Relaxed point defects in CuTa2Zn2N5 (Cmc21)

Each is one defect in a periodic cell, named by the atoms that it adds and removes. Nearby atoms may have rearranged, and its site needn't be the most stable one. Unless it was free, the lattice is the bulk crystal's, which may come from another functional.

N in place of one Cu atom (Cu7N41Ta16Zn16, charge -4), loosely relaxed in r2SCAN:
80
Lattice="-8.2394 -2.834 -5.3711 8.2394 2.834 -5.3711 8.2394 -8.502 0" pbc="T T T"
N 6.291 -6.464 -9.034
N 1.77 -3.715 -8.793
N 3.251 -6.606 -8.712
N -0.009 -1.121 -8.726
N 3.21 -0.978 -8.703
N 5.135 -3.825 -8.615
Zn 4.916 -7.566 -8.082
Cu 0.005 -4.561 -8.078
Ta -1.665 -1.881 -8.098
Ta 1.639 -1.892 -8.076
Zn 3.349 0.94 -8.092
Zn 3.498 -4.761 -8.012
Ta 6.794 -4.843 -7.982
Ta 9.762 -4.801 -7.999
Zn 4.854 -1.986 -8.013
N 8.249 -5.988 -7.072
N -1.723 -7.639 -6.241
N 1.766 -7.641 -6.241
N 5.084 -7.55 -6.067
N 13.294 -4.774 -6.132
N -1.735 -2.055 -6.128
N 1.711 -2.056 -6.106
N -4.965 -1.924 -6.107
N 6.451 0.808 -6.091
N 3.12 0.955 -6.088
N -0.022 -4.773 -6.027
N 3.155 -4.752 -6.012
N -3.214 -4.743 -5.994
N 6.364 -4.689 -5.998
N 10.117 -4.675 -6.019
N 4.952 -1.848 -5.986
N 8.23 -1.85 -6.045
N 11.513 -1.844 -5.974
Ta 9.714 -6.645 -5.565
Ta 1.707 -9.48 -5.5
N 8.227 -7.925 -5.532
Ta 6.732 -6.655 -5.545
Zn 4.89 -9.426 -5.4
Cu 0.023 -6.808 -5.392
Zn 13.008 -6.595 -5.391
Ta -1.639 -3.862 -5.37
Ta 1.604 -3.872 -5.363
Cu 8.245 -3.849 -5.41
Zn 11.719 -3.768 -5.356
Ta 6.561 -1.02 -5.394
Ta 9.904 -1.026 -5.382
Zn 3.289 -0.897 -5.367
Cu 8.208 1.728 -5.383
Zn 3.387 -6.644 -5.314
Zn -4.857 -3.767 -5.341
Zn 4.782 -3.762 -5.336
Zn -3.271 -6.644 -5.24
Cu -0.029 -1.332 -5.194
N 1.989 -9.282 -3.652
N 6.537 -6.48 -3.526
N 9.929 -6.473 -3.539
N 5.061 -9.473 -3.376
N 0.021 -6.579 -3.389
N 13.25 -6.644 -3.381
N -1.766 -3.713 -3.406
N 1.75 -3.706 -3.397
N 6.46 -0.881 -3.427
N 3.155 -6.652 -3.308
N 4.956 -3.766 -3.312
N 8.232 -3.698 -3.341
N 3.18 -0.948 -3.339
N -0.003 -0.983 -3.174
Zn 4.853 -7.548 -2.774
Ta 6.585 -4.66 -2.823
Ta 9.885 -4.656 -2.822
Zn 3.298 0.976 -2.756
Cu -0.005 -4.592 -2.745
Ta -1.665 -1.883 -2.686
Ta 1.651 -1.882 -2.674
Cu 8.232 -7.343 -2.589
Zn 3.377 -4.821 -2.624
Zn 4.819 -1.914 -2.633
N 1.752 -2.023 -0.711
N 8.28 -7.622 -0.575
Ta 6.595 -6.657 -0.14

N in place of one Cu atom (Cu7N41Ta16Zn16, charge +1, atomic moments summing to 0.8 μB), loosely relaxed in r2SCAN:
80
Lattice="-8.2394 -2.834 -5.3711 8.2394 2.834 -5.3711 8.2394 -8.502 0" pbc="T T T"
N 6.365 -6.403 -8.921
N 10.027 -6.456 -8.822
N 1.754 -3.705 -8.823
N 0.032 -1.09 -8.789
N 5.055 -9.435 -8.688
N 3.204 -6.596 -8.718
N 5.013 -3.718 -8.733
N 3.23 -0.922 -8.702
Ta 6.572 -4.645 -8.154
Zn 4.877 -7.538 -8.081
Zn 3.398 -4.717 -8.064
Ta 9.894 -4.662 -8.108
Cu 0.006 -4.583 -8.077
Ta 1.675 -1.871 -8.122
Ta -1.616 -1.845 -8.078
Zn 4.877 -1.865 -8.033
Zn 3.353 0.961 -8.047
N 7.752 -7.683 -6.905
N -1.738 -7.63 -6.205
N 6.492 -4.85 -6.167
N 1.704 -7.636 -6.127
N 9.959 -4.866 -6.123
N 13.249 -4.713 -6.061
N -1.695 -2.001 -6.093
N 1.709 -1.974 -6.138
N 6.534 0.84 -6.108
N 4.926 -7.545 -6.013
N -3.229 -4.705 -6.036
N 0.004 -4.726 -6.027
N 3.216 -4.702 -6.042
N -5.02 -1.871 -6.004
N 5.029 -1.875 -6.015
N 8.236 -1.913 -6.006
N 3.289 0.967 -5.993
N 8.379 -7.815 -5.78
Ta 6.514 -6.675 -5.509
Ta 1.654 -9.467 -5.388
Cu -0.049 -6.717 -5.405
Zn -3.378 -6.588 -5.385
Cu 8.24 -3.948 -5.42
Ta -1.65 -3.846 -5.404
Ta 1.647 -3.825 -5.421
Zn 4.861 -3.758 -5.381
Zn 11.623 -3.753 -5.362
Ta 6.602 -0.997 -5.39
Ta 9.882 -1.001 -5.413
Cu 8.268 1.808 -5.403
Zn 4.871 -9.452 -5.339
Zn 3.306 -6.577 -5.34
Ta 10.009 -6.645 -5.336
Zn 13.188 -6.573 -5.333
Zn -4.867 -3.755 -5.346
Zn 3.383 -0.945 -5.342
Cu 0.052 -1.223 -5.224
N 6.549 -6.541 -3.513
N 1.727 -3.659 -3.454
N 0.008 -6.603 -3.352
N 10.027 -6.499 -3.401
N 5.021 -3.782 -3.372
N 8.24 -3.766 -3.364
N -1.712 -3.673 -3.438
N 6.499 -0.841 -3.423
N 5.04 -9.455 -3.327
N 3.222 -6.585 -3.329
N 0.003 -0.909 -3.273
N 3.221 -0.935 -3.329
Ta 6.598 -4.688 -2.793
Zn 4.873 -7.559 -2.711
Cu 8.189 -7.391 -2.664
Zn 3.374 -4.714 -2.675
Cu 0.016 -4.588 -2.686
Ta 9.883 -4.646 -2.718
Ta -1.645 -1.851 -2.703
Zn 4.877 -1.906 -2.678
Ta 1.664 -1.841 -2.71
Zn 3.423 0.937 -2.627
N 3.213 -4.716 -0.663
N 1.733 -1.988 -0.746
N 8.243 -7.541 -0.631
Ta 6.568 -6.621 -0.084

N in place of one Cu atom (Cu7N41Ta16Zn16, charge -1, atomic moments summing to 0.8 μB), loosely relaxed in r2SCAN:
80
Lattice="-8.2394 -2.834 -5.3711 8.2394 2.834 -5.3711 8.2394 -8.502 0" pbc="T T T"
N 6.379 -6.434 -8.915
N 1.752 -3.7 -8.817
N 3.226 -6.606 -8.722
N 5.031 -3.745 -8.704
N -0.002 -1.083 -8.741
N 3.203 -0.938 -8.713
Zn 4.899 -7.555 -8.081
Zn 3.396 -4.734 -8.053
Ta 6.587 -4.685 -8.106
Ta 9.903 -4.679 -8.109
Cu 0.003 -4.589 -8.1
Ta -1.643 -1.872 -8.102
Ta 1.641 -1.869 -8.1
Zn 3.345 0.959 -8.077
Zn 4.849 -1.883 -8.035
N 8.237 -6.948 -6.621
N -1.736 -7.626 -6.172
N 1.737 -7.63 -6.171
N 6.443 -4.787 -6.133
N 10.031 -4.781 -6.137
N 13.267 -4.73 -6.063
N -1.748 -2.03 -6.125
N 1.742 -2.023 -6.123
N -5.005 -1.89 -6.052
N 6.501 0.824 -6.118
N 5.014 -7.561 -6.046
N -3.231 -4.723 -6.025
N -0.009 -4.744 -6.04
N 3.204 -4.722 -6.037
N 5.006 -1.876 -6.018
N 8.235 -1.906 -6.033
N 11.463 -1.875 -6.017
N 3.226 0.953 -6.047
N 8.239 -7.876 -5.533
Cu 8.235 -3.954 -5.468
Ta -1.659 -9.467 -5.445
Ta 1.67 -9.468 -5.441
Zn 4.869 -9.449 -5.356
Cu 0 -6.751 -5.418
Ta 6.566 -6.656 -5.437
Ta 9.909 -6.65 -5.439
Zn 3.357 -6.606 -5.368
Zn 13.125 -6.595 -5.363
Ta -1.65 -3.857 -5.4
Ta 1.633 -3.852 -5.402
Zn -4.874 -3.76 -5.352
Zn 4.85 -3.768 -5.363
Zn 11.633 -3.771 -5.367
Ta 6.591 -1.008 -5.41
Ta 9.881 -1.007 -5.408
Zn 3.359 -0.93 -5.353
Cu 8.24 1.762 -5.399
Zn -3.362 -6.606 -5.346
Cu -0.009 -1.332 -5.319
N 1.868 -9.265 -3.542
N 0.004 -6.636 -3.358
N 3.22 -6.579 -3.351
N 13.273 -6.618 -3.353
N 6.511 -6.482 -3.446
N 9.972 -6.485 -3.45
N 8.238 -3.757 -3.388
N -1.738 -3.694 -3.434
N 1.729 -3.688 -3.436
N 6.485 -0.87 -3.446
N 5.045 -9.448 -3.345
N 5.002 -3.764 -3.346
N 0.001 -0.966 -3.273
N 3.2 -0.937 -3.34
Ta 9.882 -4.653 -2.759
Ta 6.594 -4.649 -2.759
Zn 4.871 -7.552 -2.704
Zn 3.374 -4.723 -2.661
Cu -0.001 -4.609 -2.719
Ta -1.65 -1.863 -2.71
Ta 1.651 -1.86 -2.708
Zn 4.849 -1.893 -2.67
Zn 3.366 0.958 -2.692
Cu 8.241 -7.393 -2.632
N 1.739 -2.006 -0.746
N 8.246 -7.565 -0.594

N in place of one Cu atom (Cu7N41Ta16Zn16, charge -3, atomic moments summing to 0.8 μB), loosely relaxed in r2SCAN:
80
Lattice="-8.2394 -2.834 -5.3711 8.2394 2.834 -5.3711 8.2394 -8.502 0" pbc="T T T"
N 6.374 -6.471 -8.951
N 1.763 -3.718 -8.8
N 3.258 -6.608 -8.702
N -0.011 -1.127 -8.743
N 3.2 -0.97 -8.703
N 5.096 -3.801 -8.644
Zn 4.922 -7.568 -8.062
Cu 0.002 -4.614 -8.117
Ta -1.661 -1.886 -8.101
Ta 1.633 -1.891 -8.08
Zn 3.344 0.942 -8.079
Ta 6.71 -4.771 -8.022
Ta 9.82 -4.754 -8.032
Zn 3.457 -4.748 -8.01
Zn 4.845 -1.953 -8.011
N 8.241 -5.86 -6.869
N -1.72 -7.644 -6.22
N 1.763 -7.646 -6.222
N 5.073 -7.555 -6.053
N 13.325 -4.757 -6.092
N 10.197 -4.697 -6.052
N -1.743 -2.056 -6.131
N 1.715 -2.057 -6.11
N -4.978 -1.908 -6.075
N 6.464 0.807 -6.1
N 3.147 0.955 -6.075
N -0.03 -4.767 -6.048
N 3.147 -4.75 -6.009
N -3.224 -4.731 -6.001
N 6.283 -4.702 -6.039
N 8.229 -1.904 -6.027
N 4.957 -1.847 -5.987
N 11.501 -1.845 -5.976
N 8.235 -7.916 -5.658
Cu 8.24 -4.056 -5.578
Ta 1.695 -9.475 -5.466
Ta 6.714 -6.659 -5.526
Ta 9.751 -6.651 -5.534
Zn 4.898 -9.429 -5.384
Cu 0.022 -6.792 -5.429
Zn 13.033 -6.599 -5.382
Ta -1.643 -3.86 -5.376
Ta 1.593 -3.87 -5.367
Ta 6.569 -1.024 -5.4
Ta 9.89 -1.026 -5.389
Zn 3.294 -0.898 -5.356
Cu 8.216 1.722 -5.399
Zn -3.294 -6.62 -5.28
Zn 3.396 -6.637 -5.326
Zn -4.869 -3.767 -5.341
Zn 4.751 -3.74 -5.315
Zn 11.744 -3.747 -5.336
Cu -0.028 -1.309 -5.232
N 1.902 -9.295 -3.581
N 6.549 -6.489 -3.515
N 9.933 -6.484 -3.521
N 5.048 -9.466 -3.359
N 0.018 -6.598 -3.4
N 13.256 -6.638 -3.372
N 8.24 -3.759 -3.431
N -1.762 -3.712 -3.408
N 1.737 -3.707 -3.398
N 6.465 -0.887 -3.435
N 3.187 -6.641 -3.312
N 4.972 -3.776 -3.307
N 3.182 -0.945 -3.329
N -0.007 -0.973 -3.207
Ta 6.596 -4.669 -2.808
Ta 9.892 -4.663 -2.808
Zn 4.877 -7.548 -2.738
Cu -0.009 -4.601 -2.723
Ta -1.663 -1.879 -2.693
Ta 1.643 -1.878 -2.682
Zn 3.319 0.973 -2.73
Cu 8.236 -7.372 -2.603
Zn 3.371 -4.798 -2.625
Zn 4.826 -1.911 -2.641
N 1.742 -2.024 -0.72
N 8.283 -7.61 -0.574
Ta 6.621 -6.647 -0.094

N in place of one Zn atom (Cu8N41Ta16Zn15, charge +1), loosely relaxed in r2SCAN:
80
Lattice="-8.2394 -2.834 -5.3711 8.2394 2.834 -5.3711 8.2394 -8.502 0" pbc="T T T"
N 9.749 -6.424 -8.867
N 6.471 -6.495 -8.835
N 1.752 -3.635 -8.767
N 5.014 -9.443 -8.681
N 3.203 -6.611 -8.705
N 4.984 -3.753 -8.668
N 0.012 -0.951 -8.646
N 3.251 -0.766 -8.423
Cu 8.164 -7.405 -8.057
Ta 6.571 -4.67 -8.092
Ta 9.839 -4.665 -8.115
Zn 4.855 -7.542 -8.013
Zn 3.356 -4.748 -7.993
Cu 0.001 -4.57 -8.024
Ta 1.601 -1.869 -7.988
Zn 5.014 -1.911 -7.956
Ta -1.646 -1.839 -8.038
N 3.269 0.481 -7.821
N 3.032 0.549 -6.525
N 1.703 -7.656 -6.213
N -1.747 -7.614 -6.11
N 9.947 -4.898 -6.134
N 6.514 -4.829 -6.122
N 1.635 -2.078 -6.063
N -1.739 -1.987 -6.092
N 6.514 0.837 -6.091
N 8.222 -7.556 -6.014
N 5.012 -7.525 -6.01
N -0.039 -4.761 -5.985
N -3.265 -4.694 -5.951
N 3.196 -4.726 -5.985
N 13.228 -4.692 -6.019
N 5.045 -1.912 -5.965
N 8.242 -1.877 -5.972
N 11.437 -1.882 -5.991
N -5.028 -1.849 -5.993
Ta 9.914 -6.743 -5.555
Ta 1.601 -9.457 -5.419
Ta -1.661 -9.446 -5.428
Cu 0.006 -6.753 -5.359
Zn 3.333 -6.629 -5.352
Ta 6.58 -6.648 -5.376
Cu 8.236 -3.918 -5.374
Ta -1.663 -3.822 -5.374
Ta 6.603 -0.985 -5.352
Ta 9.885 -0.969 -5.371
Cu 8.257 1.786 -5.362
Zn 4.841 -9.411 -5.294
Zn -3.393 -6.59 -5.323
Zn 13.434 -6.465 -5.257
Ta 1.604 -3.903 -5.328
Zn 4.867 -3.809 -5.318
Zn 11.57 -3.773 -5.345
Zn -4.852 -3.669 -5.256
Cu -0.038 -1.074 -5.345
Zn 3.351 -1.106 -5.318
N 10.021 -6.566 -3.61
N 5.291 -9.301 -3.393
N 6.537 -6.458 -3.411
N -1.731 -3.662 -3.422
N 1.737 -3.667 -3.369
N 6.517 -0.832 -3.385
N -0.052 -6.554 -3.298
N 3.198 -6.615 -3.336
N 5.019 -3.764 -3.303
N 8.262 -3.737 -3.328
N 0.107 -0.917 -3.299
N 3.247 -0.938 -3.344
Ta 9.879 -4.729 -2.808
Zn 4.839 -7.563 -2.673
Cu 8.305 -7.384 -2.71
Cu 0.015 -4.557 -2.66
Ta 6.61 -4.636 -2.708
Ta -1.576 -1.804 -2.716
Ta 1.693 -1.834 -2.652
Zn 3.379 -4.745 -2.642
Zn 4.873 -1.89 -2.609
Zn 3.36 0.939 -2.648
N 8.208 -7.551 -0.656
N 1.771 -1.946 -0.658

N in place of one Zn atom (Cu8N41Ta16Zn15, charge +3), loosely relaxed in r2SCAN:
80
Lattice="-8.2394 -2.834 -5.3711 8.2394 2.834 -5.3711 8.2394 -8.502 0" pbc="T T T"
N 9.801 -6.412 -8.852
N 6.483 -6.531 -8.819
N 1.818 -3.487 -8.751
N 3.2 -6.609 -8.699
N 4.998 -3.771 -8.684
N 0.007 -0.955 -8.653
N 3.342 -0.468 -8.447
Cu 8.233 -7.46 -8.126
Ta 6.573 -4.696 -8.096
Cu 0.039 -4.566 -8.063
Ta 9.827 -4.637 -8.123
Zn 4.848 -7.58 -8.03
Zn 3.349 -4.73 -8.014
Zn 5.08 -1.969 -7.955
Ta -1.657 -1.841 -8.031
Ta 1.69 -1.682 -8.03
N 3.754 0.655 -7.816
N 3.382 0.879 -6.505
N 1.678 -7.662 -6.224
N -1.735 -7.669 -6.132
N 8.256 -7.545 -6.052
N 6.5 -4.869 -6.12
N 9.934 -4.881 -6.14
N -1.783 -1.984 -6.051
N 1.689 -1.926 -6.115
N 6.594 0.807 -6.075
N 5 -7.601 -5.974
N -3.215 -4.72 -5.971
N 0.004 -4.71 -6.013
N 3.204 -4.704 -6.002
N 13.226 -4.744 -6.022
N -5.082 -1.869 -6.035
N 5.065 -1.897 -5.982
N 11.444 -1.88 -5.995
N 8.29 -1.892 -5.939
Ta 9.943 -6.726 -5.599
Ta -1.673 -9.497 -5.416
Ta 1.574 -9.453 -5.418
Zn 4.77 -9.475 -5.386
Cu -0.017 -6.732 -5.361
Ta 6.583 -6.691 -5.395
Zn 3.314 -6.614 -5.391
Zn 13.216 -6.597 -5.353
Cu 8.215 -3.942 -5.363
Ta -1.632 -3.835 -5.374
Ta 1.639 -3.804 -5.412
Zn -4.817 -3.697 -5.425
Cu -0.078 -1.03 -5.358
Cu 8.311 1.768 -5.362
Zn -3.363 -6.624 -5.345
Zn 4.878 -3.814 -5.321
Zn 11.574 -3.772 -5.341
Zn 3.412 -1.033 -5.338
Ta 6.648 -1.023 -5.323
Ta 9.921 -0.946 -5.346
N 9.986 -6.576 -3.646
N 13.255 -6.651 -3.353
N 3.191 -6.611 -3.369
N 6.472 -6.576 -3.42
N -1.687 -3.671 -3.389
N 1.724 -3.642 -3.441
N 3.211 -0.943 -3.37
N 6.535 -0.833 -3.365
N -0.069 -6.536 -3.301
N 5.025 -3.784 -3.305
N 8.233 -3.769 -3.323
N -0.046 -0.964 -3.308
N -3.561 -1.341 -3.046
Ta 9.871 -4.738 -2.82
Cu 8.256 -7.429 -2.724
Zn 3.357 -4.725 -2.656
Ta 6.594 -4.704 -2.73
Ta 1.643 -1.827 -2.702
Zn 3.328 0.943 -2.691
Zn 4.767 -7.513 -2.614
Cu 0.04 -4.546 -2.617
Ta -1.628 -1.89 -2.641
Zn 4.87 -1.907 -2.638
N 8.204 -7.57 -0.662
N 1.791 -1.949 -0.72

N in place of one Zn atom (Cu8N41Ta16Zn15, charge -1), loosely relaxed in r2SCAN:
80
Lattice="-8.2394 -2.834 -5.3711 8.2394 2.834 -5.3711 8.2394 -8.502 0" pbc="T T T"
N 9.744 -6.399 -8.942
N 6.505 -6.522 -8.84
N 1.708 -3.698 -8.791
N 5.038 -9.44 -8.654
N 3.219 -6.604 -8.729
N 5.021 -3.79 -8.693
N 3.208 -1.082 -8.735
N 0.002 -0.914 -8.69
Ta 6.59 -4.691 -8.111
Ta 9.839 -4.662 -8.137
Cu -0.003 -4.571 -8.058
Ta -1.612 -1.842 -8.073
Ta 1.661 -1.837 -8.076
Zn 4.86 -7.545 -8.037
Cu 8.3 -7.401 -8
Zn 3.359 -4.727 -8.04
Zn 4.866 -1.866 -8.041
N 11.225 -7.411 -6.827
N 1.696 -7.64 -6.183
N -1.743 -7.642 -6.127
N 6.506 -4.869 -6.141
N 9.93 -4.812 -6.147
N -1.715 -1.995 -6.119
N 1.803 -1.979 -6.083
N 6.533 0.829 -6.137
N 4.971 -7.556 -6.027
N 8.155 -7.632 -5.989
N -3.215 -4.717 -6.006
N 0.008 -4.722 -6.017
N 3.21 -4.725 -6.02
N 13.228 -4.734 -6.016
N -5.035 -1.879 -6.023
N 5.091 -1.946 -6.03
N 8.265 -1.908 -6.004
N 11.46 -1.88 -6.014
N 3.37 0.841 -5.628
Ta 1.596 -9.479 -5.47
Ta 9.795 -6.664 -5.532
Cu -0.027 -6.714 -5.393
Ta 6.537 -6.686 -5.386
Zn 3.317 -6.62 -5.368
Cu 8.215 -3.937 -5.395
Ta -1.637 -3.826 -5.402
Ta 1.645 -3.824 -5.397
Zn 4.887 -3.829 -5.367
Zn 11.576 -3.775 -5.371
Cu 0.027 -1.142 -5.364
Ta 6.631 -0.996 -5.408
Ta 9.891 -0.986 -5.381
Cu 8.241 1.757 -5.354
Zn 4.816 -9.456 -5.314
Zn -3.38 -6.589 -5.334
Zn 13.368 -6.554 -5.26
Zn -4.861 -3.719 -5.309
Zn 3.479 -1.179 -5.222
N 9.968 -6.485 -3.495
N 5.235 -9.34 -3.411
N 3.204 -6.615 -3.354
N 6.49 -6.484 -3.427
N -1.728 -3.69 -3.449
N 1.749 -3.685 -3.433
N 6.514 -0.835 -3.447
N -0.043 -6.551 -3.321
N 5.011 -3.777 -3.344
N 8.218 -3.753 -3.348
N 0.078 -0.922 -3.318
N 3.257 -0.946 -3.276
Ta 9.871 -4.678 -2.775
Ta -1.604 -1.83 -2.755
Zn 4.817 -7.605 -2.666
Cu 8.281 -7.388 -2.714
Zn 3.372 -4.745 -2.66
Ta 6.59 -4.661 -2.729
Cu 0.004 -4.556 -2.69
Ta 1.668 -1.856 -2.697
Zn 3.335 0.978 -2.677
Zn 4.908 -1.904 -2.635
N 8.186 -7.577 -0.669
N 1.721 -1.992 -0.736
Ta 6.569 -6.646 -0.062

N in place of one Zn atom (Cu8N41Ta16Zn15, charge -3), loosely relaxed in r2SCAN:
80
Lattice="-8.2394 -2.834 -5.3711 8.2394 2.834 -5.3711 8.2394 -8.502 0" pbc="T T T"
N 6.48 -6.531 -8.851
N 3.405 -1.17 -8.867
N 5.074 -9.443 -8.721
N 3.208 -6.571 -8.741
N 5.059 -3.816 -8.687
N 1.725 -3.47 -8.7
N 0.064 -0.847 -8.71
Ta 9.839 -4.701 -8.156
Cu 0.13 -4.573 -8.199
Zn 4.832 -7.557 -8.068
Ta 6.612 -4.709 -8.102
Zn 3.277 -4.628 -8.084
Ta -1.557 -1.804 -8.135
Cu 8.21 -7.375 -8.002
Zn 4.972 -1.902 -8.025
Ta 1.862 -1.183 -7.871
N 2.443 0.593 -6.903
N 1.683 -7.62 -6.237
N 9.97 -4.899 -6.186
N -1.693 -1.979 -6.18
N -1.728 -7.666 -6.116
N 6.514 -4.86 -6.133
N 0.031 -4.701 -6.074
N 6.528 0.835 -6.138
N 4.931 -7.558 -6.048
N 8.042 -7.645 -5.956
N -3.142 -4.74 -6.023
N 3.245 -4.722 -6.04
N 13.208 -4.73 -6.043
N 1.839 -1.983 -6.009
N 5.138 -1.963 -6.003
N -5.021 -1.876 -6.046
N 8.306 -1.886 -5.952
N 11.45 -1.846 -5.957
N 3.306 0.711 -5.707
Ta 1.586 -9.471 -5.555
Ta 9.802 -6.788 -5.567
Cu -0.045 -6.667 -5.414
Ta 6.482 -6.676 -5.371
Zn 3.29 -6.607 -5.385
Zn 13.125 -6.628 -5.405
Cu 8.28 -3.965 -5.435
Zn -4.829 -3.75 -5.405
Ta -1.59 -3.804 -5.439
Ta 1.677 -3.816 -5.429
Zn 4.898 -3.831 -5.355
Zn 11.55 -3.768 -5.39
Ta 6.662 -0.985 -5.389
Zn 4.843 -9.466 -5.344
Zn -3.369 -6.59 -5.32
Cu 0.015 -1.148 -5.338
Cu 8.197 1.754 -5.348
Ta 9.9 -0.906 -5.241
Zn 3.513 -1.156 -5.149
N 1.433 -9.226 -3.674
N 9.997 -6.509 -3.51
N -1.651 -3.686 -3.479
N 1.757 -3.715 -3.451
N 5.239 -9.359 -3.426
N 3.194 -6.622 -3.362
N 6.488 -6.5 -3.403
N 8.201 -3.776 -3.379
N 6.541 -0.828 -3.43
N -0.027 -6.554 -3.328
N 5.005 -3.809 -3.327
N 0.092 -0.934 -3.296
N 3.292 -0.994 -3.178
Ta 9.872 -4.682 -2.829
Zn 4.807 -7.619 -2.686
Cu 8.331 -7.398 -2.72
Ta 6.59 -4.679 -2.715
Ta 1.686 -1.896 -2.685
Ta -1.594 -1.84 -2.749
Zn 3.381 0.96 -2.714
Zn 3.336 -4.752 -2.609
Cu 0.024 -4.569 -2.624
Zn 4.97 -1.923 -2.634
N 8.17 -7.593 -0.691
N 1.714 -1.967 -0.73
Ta 6.551 -6.678 -0.068

N in place of one Zn atom (Cu8N41Ta16Zn15, charge +2, atomic moments summing to 0.8 μB), loosely relaxed in r2SCAN:
80
Lattice="-8.2394 -2.834 -5.3711 8.2394 2.834 -5.3711 8.2394 -8.502 0" pbc="T T T"
N 9.788 -6.414 -8.865
N 6.466 -6.518 -8.819
N 1.821 -3.489 -8.755
N 3.2 -6.608 -8.701
N 5 -3.759 -8.679
N 0.019 -0.944 -8.652
N 3.387 -0.526 -8.439
Cu 8.214 -7.425 -8.088
Ta 6.568 -4.688 -8.088
Cu 0.06 -4.564 -8.075
Ta 9.821 -4.644 -8.13
Zn 4.847 -7.586 -8.027
Zn 3.354 -4.728 -8.015
Zn 4.987 -1.923 -7.975
Ta -1.642 -1.835 -8.036
Ta 1.711 -1.669 -8.042
N 3.736 0.688 -7.842
N 3.381 0.891 -6.489
N 1.68 -7.664 -6.223
N -1.74 -7.673 -6.133
N 6.495 -4.874 -6.112
N 9.934 -4.875 -6.146
N -1.782 -1.987 -6.058
N 1.702 -1.926 -6.122
N 6.589 0.797 -6.068
N 5 -7.613 -5.972
N 8.257 -7.552 -6.038
N -3.22 -4.715 -5.974
N 0.009 -4.705 -6.017
N 3.205 -4.708 -6
N 13.225 -4.75 -6.027
N -5.082 -1.871 -6.031
N 5.077 -1.904 -5.974
N 11.45 -1.88 -5.993
N 8.3 -1.901 -5.939
Ta 9.952 -6.725 -5.607
Ta -1.68 -9.503 -5.415
Ta 1.572 -9.46 -5.422
Cu -0.023 -6.724 -5.37
Ta 6.582 -6.7 -5.391
Zn 3.317 -6.618 -5.387
Zn 13.194 -6.616 -5.363
Cu 8.212 -3.947 -5.365
Ta -1.631 -3.835 -5.378
Ta 1.642 -3.794 -5.414
Zn -4.826 -3.695 -5.388
Zn 3.43 -0.973 -5.361
Cu 8.301 1.767 -5.366
Zn 4.766 -9.485 -5.33
Zn -3.361 -6.617 -5.339
Zn 4.876 -3.805 -5.32
Zn 11.579 -3.775 -5.345
Cu -0.07 -1.049 -5.35
Ta 6.652 -1.033 -5.321
Ta 9.924 -0.943 -5.349
N 10.003 -6.57 -3.644
N 3.188 -6.613 -3.365
N 6.462 -6.584 -3.42
N 13.265 -6.647 -3.356
N -1.684 -3.69 -3.396
N 1.73 -3.635 -3.442
N 3.21 -0.933 -3.38
N 6.54 -0.832 -3.361
N -0.072 -6.541 -3.307
N 5.023 -3.785 -3.3
N 8.227 -3.778 -3.322
N -0.055 -0.965 -3.298
N -3.534 -1.297 -3.076
Ta 9.871 -4.74 -2.82
Cu 8.27 -7.415 -2.717
Zn 3.357 -4.733 -2.655
Ta 6.588 -4.716 -2.729
Ta 1.643 -1.817 -2.707
Zn 3.343 0.947 -2.678
Zn 4.751 -7.597 -2.638
Cu 0.045 -4.549 -2.614
Ta -1.633 -1.912 -2.638
Zn 4.865 -1.899 -2.643
N 8.195 -7.575 -0.66
N 1.791 -1.949 -0.725

N in place of one Zn atom (Cu8N41Ta16Zn15, charge -2, atomic moments summing to 0.7 μB), loosely relaxed in r2SCAN:
80
Lattice="-8.2394 -2.834 -5.3711 8.2394 2.834 -5.3711 8.2394 -8.502 0" pbc="T T T"
N 9.748 -6.404 -8.952
N 6.471 -6.525 -8.864
N 3.384 -1.117 -8.856
N 3.196 -6.579 -8.733
N 5.045 -3.802 -8.688
N 1.737 -3.473 -8.686
N 0.06 -0.872 -8.714
Cu 0.117 -4.554 -8.168
Zn 4.835 -7.56 -8.069
Zn 3.307 -4.656 -8.059
Ta 6.602 -4.702 -8.113
Ta -1.578 -1.8 -8.133
Cu 8.185 -7.387 -8.039
Zn 4.968 -1.882 -8.043
Ta 1.824 -1.443 -7.945
N 2.382 0.483 -6.836
N 1.688 -7.643 -6.207
N 9.97 -4.868 -6.191
N -1.693 -1.97 -6.18
N -1.743 -7.662 -6.119
N 4.95 -7.558 -6.055
N 6.525 -4.852 -6.141
N 0.02 -4.713 -6.065
N 6.518 0.835 -6.14
N 8.071 -7.608 -5.971
N -3.156 -4.726 -6.023
N 3.247 -4.736 -6.029
N 13.205 -4.741 -6.043
N 1.839 -2.027 -5.994
N 5.142 -1.963 -6.017
N -5.024 -1.861 -6.049
N 8.315 -1.881 -5.957
N 11.449 -1.841 -5.954
N 3.271 0.701 -5.796
Ta 1.603 -9.478 -5.484
Ta 9.788 -6.709 -5.542
Cu -0.037 -6.694 -5.421
Ta 6.493 -6.666 -5.374
Zn 3.312 -6.622 -5.381
Zn 13.156 -6.629 -5.398
Ta 1.672 -3.853 -5.398
Cu 8.263 -3.945 -5.411
Ta -1.596 -3.799 -5.441
Zn 4.903 -3.833 -5.357
Zn 11.568 -3.76 -5.379
Zn -4.824 -3.727 -5.402
Cu 0.033 -1.129 -5.368
Ta 6.662 -0.986 -5.397
Cu 8.207 1.76 -5.368
Zn 4.85 -9.458 -5.343
Zn -3.366 -6.579 -5.322
Ta 9.905 -0.908 -5.258
Zn 3.528 -1.187 -5.166
N 9.982 -6.517 -3.529
N -1.655 -3.677 -3.482
N 5.229 -9.354 -3.423
N 3.207 -6.599 -3.359
N 13.286 -6.612 -3.368
N 6.491 -6.487 -3.403
N 8.224 -3.763 -3.363
N 1.758 -3.711 -3.424
N 6.544 -0.819 -3.437
N -0.039 -6.552 -3.342
N 5.017 -3.788 -3.329
N 0.089 -0.928 -3.312
N 3.287 -0.974 -3.216
Ta 1.606 -7.499 -2.792
Ta 9.871 -4.692 -2.803
Ta -1.596 -1.83 -2.755
Zn 4.813 -7.607 -2.69
Cu 8.295 -7.396 -2.725
Ta 6.596 -4.666 -2.715
Ta 1.684 -1.88 -2.694
Zn 3.371 0.964 -2.704
Zn 3.359 -4.734 -2.61
Cu 0.018 -4.568 -2.634
Zn 4.963 -1.904 -2.636
N 8.193 -7.572 -0.68
N 1.721 -1.97 -0.734
Ta 6.552 -6.675 -0.077
